Relaxed surfaces of Ba2GaNbO6 (P63/mmc)

Miller indices refer to the conventional cell with roughly a = 5.8 Å, c = 18.8 Å. A slab's termination, or an adsorbate's site, needn't be the most stable one. Unless it was free, the lattice is the bulk crystal's, which may come from another functional.

A (10-10) slab (24 Ba, 12 Ga, 12 Nb and 72 O atoms), relaxed in r2SCAN with the first 47 atoms held:
120
Lattice="5.747 0 0 0 18.886 0 0 0 30.8108" pbc="T T F"
O 0 4.722 12.196
O 1.455 2.277 12.877
O 4.292 2.277 12.877
O 1.455 7.166 12.877
O 4.292 7.166 12.877
O 1.317 14.165 12.957
O 4.43 14.165 12.957
Ba 0 0 13.717
O 2.873 0 13.717
Ga 0 3.451 13.717
Ga 0 5.992 13.717
Ba 0 9.443 13.717
O 2.873 9.443 13.717
Ga 0 12.894 13.717
Ga 0 15.435 13.717
O 1.317 4.722 14.477
O 4.43 4.722 14.477
O 1.455 11.72 14.557
O 4.292 11.72 14.557
O 1.455 16.609 14.557
O 4.292 16.609 14.557
O 0 14.165 15.238
O 0 2.277 15.397
Ba 2.873 2.704 15.376
Ba 2.873 6.739 15.376
O 0 7.166 15.397
Nb 2.873 10.652 15.376
Ba 2.873 14.165 15.376
Nb 2.873 17.677 15.376
O 1.437 0 16.206
O 4.31 0 16.206
O 1.437 9.443 16.206
O 4.31 9.443 16.206
Nb 0 1.209 17.035
Ba 0 4.722 17.035
Nb 0 8.234 17.035
O 2.873 11.72 17.014
Ba 0 12.147 17.035
Ba 0 16.182 17.035
O 2.873 16.609 17.014
O 2.873 4.722 17.173
O 1.418 2.277 17.854
O 4.329 2.277 17.854
O 1.418 7.166 17.854
O 4.329 7.166 17.854
O 1.557 14.165 17.934
O 4.19 14.165 17.934
O 2.867 2.234 7.61
O 2.858 7.209 7.61
O 2.873 14.164 7.774
Ba 2.871 0.065 8.478
Ba 2.873 9.378 8.478
Ga 2.873 3.435 8.856
Ga 2.872 6.008 8.856
O 0 0.14 8.997
O 5.742 9.303 8.997
Ga 2.873 12.839 9.036
Ga 2.873 15.49 9.036
O 1.562 4.721 9.313
O 4.184 4.722 9.305
O 1.436 11.76 9.508
O 4.312 11.762 9.51
O 1.435 16.568 9.509
O 4.311 16.568 9.509
Ba 0 2.679 10.327
Ba 0.001 6.764 10.327
Nb 0 10.601 10.295
Nb 5.746 17.728 10.295
O 2.873 14.164 10.396
O 2.875 2.323 10.463
O 2.876 7.12 10.463
Ba 0 14.164 10.592
O 1.47 9.484 11.259
O 4.274 9.487 11.261
O 1.473 18.844 11.26
O 4.276 18.843 11.261
O 0 11.743 12.04
O 0 16.586 12.04
Nb 2.873 1.165 12.055
Nb 2.874 8.278 12.054
Ba 2.874 12.034 12.148
Ba 2.873 16.295 12.148
Ba 2.874 4.721 12.156
Ba 2.888 9.47 18.579
Ba 2.888 18.86 18.579
O 5.729 0.016 18.663
Ga 2.883 3.462 18.655
Ga 2.883 5.981 18.655
O 5.729 9.427 18.663
Ga 2.852 12.897 18.726
Ga 2.852 15.432 18.726
O 1.565 4.721 19.394
O 4.208 4.721 19.421
O 1.464 11.647 19.478
O 1.464 16.682 19.479
O 4.318 11.713 19.572
O 4.318 16.616 19.572
O 2.787 14.164 20.249
O 2.911 2.382 20.388
Ba 0.009 2.878 20.43
Ba 0.009 6.566 20.429
O 2.911 7.06 20.389
Nb 0.035 10.73 20.388
Nb 0.035 17.599 20.389
Ba 5.658 14.165 20.457
O 1.307 0.148 21.255
O 1.309 9.297 21.255
O 4.304 9.48 21.332
O 4.303 18.848 21.332
Nb 2.857 1.087 21.723
Nb 2.857 8.356 21.724
O 0.159 11.802 21.851
O 0.159 16.527 21.851
O 0.303 4.722 22.062
Ba 3.049 12.195 22.243
Ba 3.049 16.135 22.242
Ba 2.699 4.722 22.481
O 3.964 14.165 22.853
O 2.861 2.045 23.223
O 2.86 7.399 23.224

A (10-10) slab (24 Ba, 12 Ga, 12 Nb and 72 O atoms), relaxed in r2SCAN:
120
Lattice="5.747 0 0 0 18.886 0 0 0 30.7311" pbc="T T F"
O 0.051 0.164 7.492
O 0.051 9.279 7.492
O 2.921 4.722 8.745
Ba 0.066 12.051 8.662
Ba 0.066 16.278 8.662
Ba 0.048 4.722 8.755
O 2.908 11.56 8.936
O 2.908 16.769 8.936
Nb 0.047 1.15 8.962
Nb 0.047 8.293 8.962
O 1.514 2.241 9.374
O 4.322 2.238 9.373
O 1.514 7.202 9.374
O 4.322 7.205 9.373
O 1.512 14.165 9.502
O 4.344 14.165 9.495
Ga 2.933 12.931 10.137
Ga 2.933 15.398 10.137
Ga 2.921 3.452 10.181
Ga 2.921 5.991 10.181
O 0.048 9.548 10.343
O 0.048 18.781 10.343
Ba 2.921 9.599 10.431
Ba 2.921 18.73 10.431
O 1.574 4.722 10.996
O 4.27 4.722 10.995
O 1.418 11.731 11.347
O 4.423 11.732 11.338
O 1.418 16.598 11.347
O 4.423 16.597 11.338
O 2.93 14.165 11.717
Ba 0.055 14.165 11.892
O 2.919 2.289 12.013
O 2.919 7.154 12.013
Ba 0.048 2.722 12.087
Ba 0.048 6.721 12.087
Nb 0.047 10.737 12.167
Nb 0.047 17.592 12.167
O 1.474 0.04 12.868
O 4.356 0.034 12.868
O 1.474 9.403 12.868
O 4.356 9.409 12.868
Ba 2.921 4.722 13.635
Nb 2.919 1.222 13.676
Nb 2.919 8.221 13.676
Ba 2.922 12.214 13.687
Ba 2.922 16.115 13.687
O 0.049 4.722 13.789
O 0.044 11.709 13.802
O 0.044 16.62 13.802
O 1.502 2.309 14.486
O 4.339 2.308 14.484
O 1.502 7.134 14.486
O 4.339 7.135 14.484
O 1.362 14.165 14.635
O 4.476 14.165 14.641
Ga 0.047 3.456 15.331
Ga 0.047 5.987 15.331
Ba 0.047 0 15.366
O 2.918 0 15.366
Ba 0.047 9.443 15.366
O 2.918 9.443 15.366
Ga 0.047 12.899 15.4
Ga 0.047 15.43 15.4
O 1.362 4.722 16.096
O 4.476 4.722 16.091
O 1.502 11.752 16.245
O 4.339 11.751 16.247
O 1.502 16.577 16.245
O 4.339 16.578 16.247
O 0.044 2.266 16.929
O 0.044 7.177 16.929
O 0.049 14.165 16.942
Ba 2.922 2.771 17.044
Ba 2.922 6.672 17.044
Nb 2.919 10.665 17.055
Ba 2.921 14.165 17.096
Nb 2.919 17.664 17.055
O 1.474 9.483 17.863
O 4.356 9.477 17.863
O 1.474 18.846 17.863
O 4.356 18.852 17.863
Nb 0.047 1.294 18.564
Nb 0.047 8.149 18.564
Ba 0.048 12.165 18.644
Ba 0.048 16.164 18.644
O 2.919 11.732 18.718
O 2.919 16.597 18.718
Ba 0.055 4.722 18.839
O 2.93 4.722 19.014
O 1.418 2.288 19.384
O 4.423 2.289 19.394
O 1.418 7.155 19.384
O 4.423 7.154 19.394
O 1.574 14.165 19.735
O 4.27 14.165 19.736
Ba 2.921 0.156 20.3
Ba 2.921 9.287 20.3
O 0.048 0.105 20.388
O 0.048 9.338 20.388
Ga 2.933 3.488 20.595
Ga 2.933 5.955 20.595
Ga 2.921 12.895 20.55
Ga 2.921 15.434 20.55
O 1.512 4.722 21.229
O 4.344 4.722 21.236
O 1.514 11.684 21.357
O 4.322 11.681 21.358
O 1.514 16.645 21.357
O 4.322 16.648 21.358
O 2.908 2.117 21.795
O 2.908 7.326 21.795
Nb 0.047 10.593 21.769
Nb 0.047 17.736 21.769
Ba 0.048 14.165 21.976
O 2.921 14.165 21.986
Ba 0.066 2.608 22.07
Ba 0.066 6.835 22.07
O 0.051 9.607 23.239
O 0.051 18.722 23.239

A (10-10) slab (24 Ba, 12 Ga, 12 Nb and 72 O atoms), relaxed in r2SCAN with the first 60 atoms held:
120
Lattice="5.747 0 0 0 18.886 0 0 0 32.2518" pbc="T T F"
O 1.455 2.277 12.797
O 4.292 2.277 12.797
O 1.455 7.166 12.797
O 4.292 7.166 12.797
O 1.317 14.165 12.877
O 4.43 14.165 12.877
Ba 0 0 13.637
O 2.873 0 13.637
Ga 0 3.451 13.637
Ga 0 5.992 13.637
Ba 0 9.443 13.637
O 2.873 9.443 13.637
Ga 0 12.894 13.637
Ga 0 15.435 13.637
O 1.317 4.722 14.398
O 4.43 4.722 14.398
O 1.455 11.72 14.477
O 4.292 11.72 14.477
O 1.455 16.609 14.477
O 4.292 16.609 14.477
O 0 14.165 15.158
O 0 2.277 15.317
Ba 2.873 2.704 15.296
Ba 2.873 6.739 15.296
O 0 7.166 15.317
Nb 2.873 10.652 15.296
Ba 2.873 14.165 15.296
Nb 2.873 17.677 15.296
O 1.437 0 16.126
O 4.31 0 16.126
O 1.437 9.443 16.126
O 4.31 9.443 16.126
O 2.873 11.72 16.934
O 2.873 16.609 16.934
Nb 0 1.209 16.955
Ba 0 4.722 16.955
Nb 0 8.234 16.955
Ba 0 12.147 16.955
Ba 0 16.182 16.955
O 2.873 4.722 17.094
O 1.418 2.277 17.774
O 4.329 2.277 17.774
O 1.418 7.166 17.774
O 4.329 7.166 17.774
O 1.557 14.165 17.854
O 4.19 14.165 17.854
O 0 0 18.614
Ba 2.873 0 18.614
Ga 2.873 3.451 18.614
Ga 2.873 5.992 18.614
O 0 9.443 18.614
Ba 2.873 9.443 18.614
Ga 2.873 12.894 18.614
Ga 2.873 15.435 18.614
O 1.557 4.722 19.375
O 4.19 4.722 19.375
O 1.418 11.72 19.454
O 4.329 11.72 19.454
O 1.418 16.609 19.454
O 4.329 16.609 19.454
O 1.575 14.165 8.044
O 4.172 14.165 8.044
Ga 2.873 12.972 8.747
Ga 2.873 15.357 8.747
Ba 2.873 0.04 8.753
Ba 2.873 9.403 8.753
O 0 0.224 8.904
O 0 9.219 8.904
O 1.507 11.603 9.387
O 4.24 11.603 9.387
O 1.507 16.726 9.387
O 4.24 16.726 9.387
Ba 0 14.165 10.073
Nb 0 10.684 10.154
Nb 0 17.645 10.154
O 2.873 14.165 10.33
O 2.873 2.302 10.356
O 2.873 7.141 10.356
Ba 0 2.343 10.479
Ba 0 7.1 10.479
O 1.461 0.034 11.157
O 4.286 0.034 11.157
O 1.461 9.409 11.157
O 4.286 9.409 11.157
O 0 11.688 11.874
O 0 16.641 11.874
Nb 2.873 1.161 11.958
O 0 4.722 12.004
Nb 2.873 8.282 11.958
Ba 2.873 12.168 11.993
Ba 2.873 16.161 11.993
Ba 2.873 4.722 12.098
Ba 0 14.165 20.114
O 2.873 2.266 20.271
Ba 0 2.756 20.26
Ba 0 6.687 20.26
O 2.873 7.177 20.271
O 2.873 14.165 20.285
Nb 0 10.635 20.408
Nb 0 17.694 20.408
O 1.522 9.569 21.208
O 4.225 9.569 21.208
O 1.522 18.76 21.208
O 4.225 18.76 21.208
Ba 2.873 11.877 21.747
Ba 2.873 16.452 21.747
O 0 11.917 21.767
O 0 16.412 21.767
Nb 2.873 1.349 21.877
O 0 4.722 21.918
Nb 2.873 8.094 21.877
Ba 2.873 4.722 22.29
O 1.444 2.208 22.732
O 4.303 2.208 22.732
O 1.444 7.235 22.732
O 4.303 7.235 22.732
Ga 0 3.503 23.501
Ga 0 5.94 23.501
O 1.282 4.722 24.208
O 4.465 4.722 24.208

A (11-24) slab (40 Ba, 20 Ga, 20 Nb and 120 O atoms), relaxed in r2SCAN with the first 82 atoms held:
200
Lattice="9.9541 0 0 0 22.1087 0 0 0 29.2263" pbc="T T F"
Ga 0 2.131 12.14
Ga 0 13.186 12.14
Ba 3.318 2.769 12.528
Ba 6.636 13.823 12.528
O 9.194 0.361 12.605
O 0.76 11.415 12.605
O 2.489 5.826 12.707
O 7.466 5.826 12.707
O 6.657 8.517 12.663
O 2.489 16.88 12.707
O 7.466 16.88 12.707
O 3.297 19.572 12.663
O 4.217 0.236 12.809
O 8.274 3.134 12.751
O 5.737 11.291 12.809
O 1.68 14.188 12.751
Ba 1.659 8.883 12.886
Ba 8.295 19.937 12.886
Nb 6.636 4.046 13.306
Ga 4.977 9.52 13.274
Nb 3.318 15.1 13.306
Ga 4.977 20.575 13.274
Ba 0 5.079 13.934
O 4.977 5.079 13.934
O 4.137 7.761 13.906
O 9.114 7.78 13.875
O 3.456 10.606 13.934
Ba 8.295 10.606 13.934
Ba 0 16.133 13.934
O 4.977 16.133 13.934
O 0.84 18.834 13.875
O 5.817 18.815 13.906
Ba 1.659 21.66 13.934
O 6.498 21.66 13.934
O 0.84 2.378 13.994
O 5.817 2.397 13.962
O 9.114 13.432 13.994
O 4.137 13.451 13.962
Ga 4.977 0.637 14.595
Nb 3.318 6.112 14.563
Ga 4.977 11.692 14.595
Nb 6.636 17.166 14.563
Ba 8.295 1.275 14.983
Ba 1.659 12.329 14.983
O 1.68 7.023 15.118
O 5.737 9.921 15.059
O 8.274 18.078 15.118
O 4.217 20.976 15.059
O 3.297 1.64 15.205
O 2.489 4.332 15.162
O 7.466 4.332 15.162
O 6.657 12.694 15.205
O 2.489 15.386 15.162
O 7.466 15.386 15.162
Ba 6.636 7.389 15.34
O 0.76 9.797 15.264
Ba 3.318 18.443 15.34
O 9.194 20.851 15.264
Ga 0 8.026 15.728
Ga 0 19.081 15.728
Nb 1.659 2.552 15.76
Nb 8.295 13.606 15.76
O 4.137 6.286 16.33
O 5.817 17.34 16.33
O 0.84 0.903 16.417
O 5.817 0.884 16.448
O 0 3.585 16.389
Ba 4.977 3.585 16.389
O 9.114 6.267 16.361
Ba 3.318 9.112 16.389
O 8.433 9.112 16.389
O 4.137 11.938 16.448
O 9.114 11.957 16.417
O 0 14.639 16.389
Ba 4.977 14.639 16.389
O 0.84 17.321 16.361
O 1.521 20.166 16.389
Ba 6.636 20.166 16.389
Nb 8.295 4.618 17.018
Ga 0 10.198 17.05
Nb 1.659 15.672 17.018
Ga 0 21.252 17.05
O 3.365 1.06 7.733
O 6.137 13.452 7.848
O 2.432 8.622 8.006
Ga 4.944 1.39 8.417
O 5.917 3.006 8.537
Ga 4.762 12.417 8.549
Ba 1.46 2.208 8.806
Ba 8.579 13.153 8.774
O 5.839 21.824 8.776
Ba 9.848 8.242 8.927
O 4.228 10.719 8.879
O 3.741 14.004 8.883
Ba 0.157 19.238 9.043
O 9.01 10.69 9.114
O 7.025 18.75 9.103
O 0.828 21.687 9.139
O 0.72 5.29 9.152
O 9.314 16.274 9.157
Ga 5.494 14.487 9.439
Nb 3.078 9.202 9.559
Nb 6.672 20.408 9.707
Ga 4.841 3.543 9.919
Ba 1.851 15.288 10.09
Ba 8.372 4.445 10.181
O 3.388 4.604 10.22
O 6.628 15.736 10.16
O 4.336 1.783 10.266
O 7.579 7.201 10.305
O 2.514 7.345 10.33
O 1.634 10.066 10.279
O 5.672 12.801 10.284
O 2.304 18.247 10.303
O 8.302 20.995 10.298
Ba 3.166 21.507 10.332
O 9.121 1.818 10.375
O 0.782 12.904 10.354
Ba 6.666 10.356 10.507
Ga 9.952 0.029 10.734
Nb 1.631 5.571 10.735
Ga 9.916 11.062 10.741
Nb 8.445 16.437 10.754
O 4.254 9.229 11.297
O 5.728 20.234 11.324
O 9.657 17.807 11.382
O 1.529 1.102 11.467
O 0.857 3.891 11.523
O 5.899 3.885 11.453
O 0.053 6.558 11.474
Ba 4.941 6.657 11.496
O 9.14 9.255 11.481
O 8.424 12.191 11.462
Ba 4.964 17.529 11.488
O 0.84 20.312 11.525
Ba 6.727 1.092 11.559
Ba 3.284 12.076 11.558
O 9.153 14.944 11.55
O 4.118 14.996 11.561
Nb 8.29 7.618 12.042
Nb 1.705 18.685 12.073
Ba 3.421 21.881 17.327
Ba 6.588 10.86 17.434
O 6.605 5.478 17.518
O 3.325 16.638 17.504
O 2.497 2.743 17.65
O 7.48 2.844 17.595
O 0.757 8.377 17.603
O 2.463 13.968 17.607
O 7.468 13.983 17.556
O 8.332 0.097 17.707
O 5.742 8.267 17.677
O 1.67 11.153 17.678
O 4.227 19.387 17.654
O 9.248 19.48 17.655
Ba 1.652 5.957 17.883
Ba 8.288 16.827 17.929
Ga 4.961 6.506 18.221
Ga 5.021 17.464 18.23
Nb 6.608 1.073 18.396
Nb 3.323 12.083 18.361
Ba 1.812 18.632 18.702
O 4.187 4.712 18.821
O 8.973 4.848 18.788
Ba 8.202 7.635 18.771
O 9.117 10.543 18.797
O 5.725 15.786 18.779
O 0.975 16.012 18.793
Ba 9.832 2.22 18.898
O 4.118 10.412 18.901
O 4.84 13.296 18.918
O 5.854 21.475 18.936
O 0.958 21.584 18.923
O 5.044 2.172 18.986
O 3.503 7.678 19.002
O 6.525 18.763 18.974
Ba 0.045 13.175 19.163
Nb 3.202 3.148 19.33
Nb 6.733 14.032 19.301
Ga 4.894 19.67 19.404
Ga 5.13 8.676 19.453
O 7.287 12.329 19.773
O 7.587 1.435 19.941
O 5.89 6.795 19.88
Ba 1.695 9.51 19.928
O 2.427 12.525 19.938
O 4.096 17.943 19.865
Ba 8.266 20.587 19.853
O 1.8 4.058 19.975
Ba 6.627 4.353 20.026
Ba 3.352 15.261 19.97
O 8.025 15.024 20.093
O 6.544 9.623 20.189
O 3.434 20.649 20.217
O 2.563 1.498 20.374
Nb 8.335 10.438 20.54
Nb 1.989 21.794 20.481
O 9.254 8.867 20.884
O 9.299 11.631 21.462
O 0.81 21.291 21.704

A (11-23) slab (32 Ba, 16 Ga, 16 Nb and 96 O atoms), relaxed in r2SCAN with the first 71 atoms held:
160
Lattice="9.9541 0 0 4.977 20.7604 0 0 0 28.4529" pbc="T T F"
Ba 3.318 0.074 11.982
Ga 9.954 14.042 12.04
Ba 4.977 7.397 12.166
O 9.954 7.397 12.166
O 7.466 17.777 12.166
O 12.443 17.777 12.166
Ga 9.954 0.753 12.292
Ba 6.636 14.721 12.35
O 5.817 4.722 12.545
O 10.794 4.737 12.511
O 11.634 15.11 12.528
Nb 8.295 8.497 12.668
O 10.714 12.339 12.711
O 1.521 1.909 12.82
Ba 6.636 1.909 12.82
O 5.737 12.239 12.929
Nb 13.272 16.081 12.971
O 6.657 9.468 13.111
O 5.817 19.841 13.128
O 10.794 19.856 13.095
Ga 9.954 3.065 13.347
Ba 11.613 9.858 13.289
O 2.489 6.801 13.473
O 7.466 6.801 13.473
O 4.977 17.181 13.473
Ba 9.954 17.181 13.473
Ga 4.977 10.536 13.599
Ba 3.318 3.744 13.657
O 8.274 4.133 13.835
O 4.137 14.521 13.818
O 9.114 14.506 13.852
O 9.194 1.362 14.018
Nb 6.636 18.281 13.975
O 3.456 11.692 14.127
Ba 8.295 11.692 14.127
O 4.217 1.263 14.236
Nb 6.636 5.104 14.278
O 4.137 8.864 14.435
O 9.114 8.879 14.402
O 8.274 19.252 14.419
Ba 13.272 19.641 14.596
Ga 4.977 12.849 14.654
O 4.977 6.204 14.78
Ba 9.954 6.204 14.78
O 7.466 16.584 14.78
O 12.443 16.584 14.78
Ga 9.954 20.32 14.906
Ba 11.613 13.527 14.964
O 5.817 3.544 15.125
O 6.657 13.917 15.142
O 10.794 3.529 15.159
Nb 3.318 7.304 15.282
O 5.737 11.146 15.325
Ba 1.659 0.716 15.434
O 6.498 0.716 15.434
O 10.714 11.046 15.543
Nb 8.295 14.888 15.585
O 11.634 8.275 15.726
O 10.794 18.648 15.742
O 5.817 18.663 15.709
Ba 6.636 8.664 15.903
Ga 4.977 1.872 15.961
O 2.489 5.607 16.087
O 7.466 5.607 16.087
Ba 4.977 15.988 16.087
O 9.954 15.988 16.087
Ga 9.954 9.343 16.213
Ba 8.295 2.551 16.271
O 3.297 2.94 16.449
O 9.114 13.328 16.432
O 4.137 13.312 16.466
O 0.504 0.251 7.695
Ba 10.083 19.331 8.353
O 3.806 8.861 8.825
O 9.392 16.975 8.783
O 3.376 0.831 8.894
Nb 6.738 20.632 8.916
O 4.16 3.551 9.111
O 7.308 18.879 9.225
Ba 8.291 1.246 9.481
O 12.324 18.816 9.61
Ga 4.931 1.971 9.723
Ba 9.952 8.381 9.675
O 4.226 11.519 9.657
Ba 11.517 15.806 9.802
O 10.715 5.858 10.036
O 6.742 16.236 9.992
O 5.898 0.411 10.1
Nb 3.278 9.983 10.062
O 6.531 3.246 10.23
Ba 1.8 3.301 10.235
O 11.345 10.597 10.162
Nb 8.295 17.081 10.311
O 10.839 13.451 10.368
O 0.861 0.321 10.485
Ga 4.899 4.162 10.799
Ba 6.629 11.012 10.771
Ba 4.985 18.115 10.808
O 7.587 7.924 10.94
O 9.875 18.632 10.862
O 2.321 8.061 11.003
Ga 10.069 11.774 11.009
Ba 8.341 5.108 11.221
O 3.4 5.318 11.242
O 4.008 15.65 11.233
O 9.225 15.723 11.261
Nb 11.649 19.342 11.338
O 8.444 12.787 11.383
O 4.209 2.456 11.458
O 9.23 2.479 11.501
Nb 1.71 6.362 11.626
O 9.123 10.076 11.708
Ba 3.248 12.952 11.651
O 13.25 20.508 11.689
O 4.191 9.952 11.824
O 4.242 0.208 16.735
O 9.196 0.163 16.722
Nb 11.561 16.969 16.719
Ba 3.25 10.559 16.78
O 9.017 7.717 16.946
O 8.493 10.667 16.955
O 13.341 18.082 16.962
Nb 1.646 3.947 17.05
O 4.066 7.659 17.11
O 7.431 15.525 17.149
Ga 10.062 11.755 17.172
Ba 8.344 18.109 17.166
O 12.398 15.327 17.317
Ba 4.958 5.027 17.357
O 9.911 5.078 17.424
Ga 4.862 19.216 17.437
O 5.837 2.384 17.767
O 11.52 12.695 17.777
O 0.906 2.291 17.866
O 10.748 9.779 17.947
Ba 6.687 12.775 17.854
Nb 8.376 6.2 18.019
O 5.717 9.887 17.975
O 6.524 20.276 18
Nb 3.322 13.68 18.129
Ba 11.771 20.075 18.059
O 10.766 17.677 18.213
O 6.593 7.167 18.362
Ga 9.915 0.676 18.462
O 2.571 4.553 18.531
Ba 11.617 7.379 18.571
Ga 5.13 8.247 18.575
Ba 3.312 1.43 18.8
O 4.63 14.672 18.824
O 7.318 4.585 18.875
O 3.958 11.997 18.963
O 8.362 1.716 19.106
O 14.141 19.831 19.101
Nb 6.864 2.797 19.298
Ba 8.335 9.534 19.341
O 9.189 6.876 19.488
Ga 5.045 10.665 19.666
O 4.132 8.984 19.9
O 6.662 11.234 20.16
O 5.665 2.362 20.538

A (10-11) slab (24 Ba, 12 Ga, 12 Nb and 72 O atoms), relaxed in r2SCAN with the first 52 atoms held:
120
Lattice="5.747 0 0 2.8735 19.5308 0 0 0 30.2382" pbc="T T F"
O 1.557 3.104 12.245
O 4.19 3.104 12.245
O 2.873 0.505 12.511
Ba 5.747 0.924 12.6
Ba 2.873 7.863 12.713
O 5.747 7.863 12.713
O 4.31 17.628 12.713
O 7.184 17.628 12.713
Ba 5.747 14.802 12.826
O 2.873 15.221 12.914
O 4.19 12.622 13.181
O 7.304 12.622 13.181
Ba 5.747 4.825 13.628
Ga 2.873 11.2 13.592
O 2.873 5.233 13.757
Nb 5.747 18.586 13.823
O 4.329 9.85 14.105
O 7.165 9.85 14.105
Ga 2.873 13.658 14.24
Nb 5.747 8.609 14.625
Ba 2.873 2.452 14.718
O 5.747 2.417 14.852
O 4.329 19.41 14.887
O 7.165 19.41 14.887
O 1.437 7.229 15.119
O 4.31 7.229 15.119
Ba 2.873 16.994 15.119
O 5.747 16.994 15.119
O 2.873 12.041 15.386
O 4.329 14.579 15.351
O 7.165 14.579 15.351
Ba 5.747 12.006 15.52
Nb 2.873 5.848 15.613
Ga 5.747 0.8 15.998
O 1.455 4.607 16.133
O 4.292 4.607 16.133
Nb 5.747 15.402 16.415
O 5.747 9.224 16.481
Ga 5.747 3.258 16.646
Ba 2.873 9.633 16.61
O 1.317 1.835 17.057
O 4.43 1.835 17.057
O 2.873 18.767 17.324
Ba 5.747 19.187 17.413
O 2.873 6.595 17.525
Ba 5.747 6.595 17.525
O 4.31 16.36 17.525
O 7.184 16.36 17.525
Ba 2.873 13.533 17.638
O 5.747 13.953 17.727
O 4.43 11.354 17.993
O 7.064 11.354 17.993
O 5.752 0.111 7.493
Ba 2.955 15.882 7.909
Ba 5.752 9.061 7.987
O 2.875 8.849 8.076
O 5.689 16.613 8.284
O 4.458 13.85 8.425
O 7.117 13.875 8.436
Ga 5.785 12.563 8.942
Ba 2.875 6.334 9.045
O 5.746 6.443 8.981
O 7.127 11.046 9.139
Nb 5.749 0.319 9.233
O 4.379 11.036 9.159
Ga 5.788 15.037 9.198
Nb 2.881 9.941 9.646
O 1.47 1.222 9.992
O 4.28 1.22 9.992
O 2.874 3.813 10.017
Ba 5.746 3.789 10.062
O 2.88 18.188 10.115
O 1.402 8.463 10.305
O 4.332 8.456 10.308
Ba 5.749 18.122 10.259
Ba 2.897 13.248 10.622
O 4.264 15.817 10.591
O 7.225 15.833 10.576
O 5.773 13.242 10.678
Nb 5.747 7.169 10.806
Ga 2.874 2.135 11.083
O 1.424 5.867 11.349
O 4.323 5.865 11.351
O 2.872 10.487 11.582
Nb 2.876 16.583 11.627
Ba 5.752 10.895 11.812
Ga 2.874 4.563 11.856
Ba 2.885 3.525 18.407
Ga 5.749 9.88 18.375
O 5.746 3.977 18.556
Nb 2.876 17.403 18.616
O 1.443 8.571 18.877
O 4.293 8.572 18.881
Ga 5.747 12.329 19.14
Nb 2.878 7.284 19.545
O 2.931 1.217 19.59
O 4.255 18.193 19.638
Ba 5.802 1.16 19.655
O 7.227 18.171 19.663
Ba 5.749 15.906 20.008
O 1.334 6.067 20.061
O 4.374 6.056 20.051
Ba 2.873 10.692 20.146
O 2.882 15.804 20.11
O 5.746 10.63 20.221
O 4.347 13.239 20.239
O 7.15 13.242 20.24
Nb 5.764 4.483 20.342
O 1.439 3.435 20.926
O 4.334 3.424 20.972
Nb 2.877 14.142 20.995
Ga 5.839 19.032 21.049
O 2.868 8.208 21.175
Ba 5.748 8.234 21.19
Ga 2.962 1.988 21.315
O 4.296 0.64 21.816
O 1.64 0.696 21.841
O 5.648 17.458 21.957
Ba 3.044 18.195 22.404
O 2.883 14.354 22.732

A (10-12) slab (24 Ba, 12 Ga, 12 Nb and 72 O atoms), relaxed in r2SCAN:
120
Lattice="5.747 0 0 0 21.3486 0 0 0 29.0088" pbc="T T F"
O 0.043 7.38 7.639
Ba 0.087 0.168 7.972
O 3.834 17.562 7.992
O 1.609 4.734 8.218
O 4.223 4.717 8.195
O 2.97 20.33 8.155
Nb 0.04 5.721 8.3
Ga 2.951 3.17 8.522
O 1.582 1.966 8.579
O 4.314 1.951 8.59
O 5.733 11.561 8.809
Ga 5.716 13.28 9.054
Nb 3.024 18.764 9.061
Ba 2.869 11.464 9.563
O 1.42 14.112 9.688
O 4.247 14.099 9.666
Ba 5.66 16.704 9.843
O 2.915 8.859 9.919
Ba 0.015 9.084 9.897
O 1.31 18.973 10.071
O 0.03 6.142 10.171
Ba 2.915 6.244 10.199
Ba 0.071 3.064 10.308
O 2.791 16.576 10.286
O 4.317 19.109 10.385
Ba 2.95 0.506 10.511
O 2.943 3.485 10.562
O 0.056 0.319 10.72
Nb 2.847 14.861 10.98
Ga 0.088 19.826 11.399
O 1.535 10.629 11.731
O 4.243 10.634 11.741
Ga 2.903 9.106 11.788
O 2.879 13.091 12.016
O 1.437 7.688 12.075
O 4.405 7.692 12.095
Ba 5.746 12.8 12.126
O 1.384 15.34 12.241
O 4.338 15.407 12.181
O 1.468 4.933 12.381
O 4.366 4.947 12.414
Nb 0.052 6.374 12.354
Nb 2.933 3.461 12.47
O 0.042 17.839 12.453
O 1.516 2.111 12.609
O 4.352 2.126 12.617
Ga 0.068 0.67 12.689
Ba 2.906 18.369 12.665
O 1.399 20.521 12.696
O 4.538 20.544 12.79
Ga 2.883 11.355 12.985
Nb 0.009 16.22 13.452
O 2.888 9.532 13.738
Ba 0.029 9.456 13.91
O 0.08 6.541 14.256
O 1.422 11.99 14.343
O 4.324 11.979 14.359
Ba 2.937 0.503 14.523
Ba 0.06 3.713 14.504
O 2.916 3.713 14.504
Ba 2.937 6.922 14.485
Ba 2.878 14.387 14.504
O 5.717 14.387 14.504
O 1.422 16.783 14.666
O 4.324 16.795 14.65
O 0.08 0.884 14.753
Ba 0.029 19.318 15.099
O 2.888 19.241 15.271
Nb 0.009 12.553 15.557
Ga 2.883 17.419 16.024
O 4.538 8.23 16.219
Ga 0.068 6.755 16.32
O 1.399 8.252 16.313
Ba 2.906 10.405 16.343
O 1.516 5.314 16.4
O 4.352 5.299 16.392
Nb 2.933 3.964 16.539
O 1.468 2.492 16.628
O 4.366 2.478 16.595
O 0.042 10.935 16.556
Nb 0.052 1.051 16.655
O 1.384 13.433 16.768
O 4.338 13.366 16.828
Ba 5.746 15.974 16.882
O 1.437 21.085 16.934
O 4.405 21.081 16.914
O 2.879 15.682 16.993
Ga 2.903 19.668 17.221
O 1.535 18.145 17.278
O 4.243 18.14 17.268
Ga 0.088 8.948 17.61
Nb 2.847 13.912 18.029
O 0.056 7.106 18.289
O 2.943 3.94 18.447
Ba 2.95 6.919 18.497
O 4.317 9.664 18.624
Ba 0.071 4.361 18.7
O 2.791 12.198 18.723
Ba 2.915 1.181 18.81
O 0.03 1.283 18.838
O 1.31 9.801 18.938
Ba 0.015 19.689 19.112
O 2.915 19.914 19.089
Ba 5.66 12.07 19.165
O 1.42 14.662 19.32
O 4.247 14.675 19.343
Ba 2.869 17.31 19.446
Nb 3.024 10.009 19.947
Ga 5.716 15.494 19.955
O 5.733 17.213 20.2
O 1.582 5.459 20.43
O 4.314 5.474 20.418
Ga 2.951 4.255 20.487
Nb 0.04 1.704 20.708
O 1.609 2.691 20.791
O 4.223 2.708 20.814
O 2.97 8.443 20.853
Ba 0.087 7.257 21.037
O 3.834 11.212 21.017
O 0.043 0.045 21.369
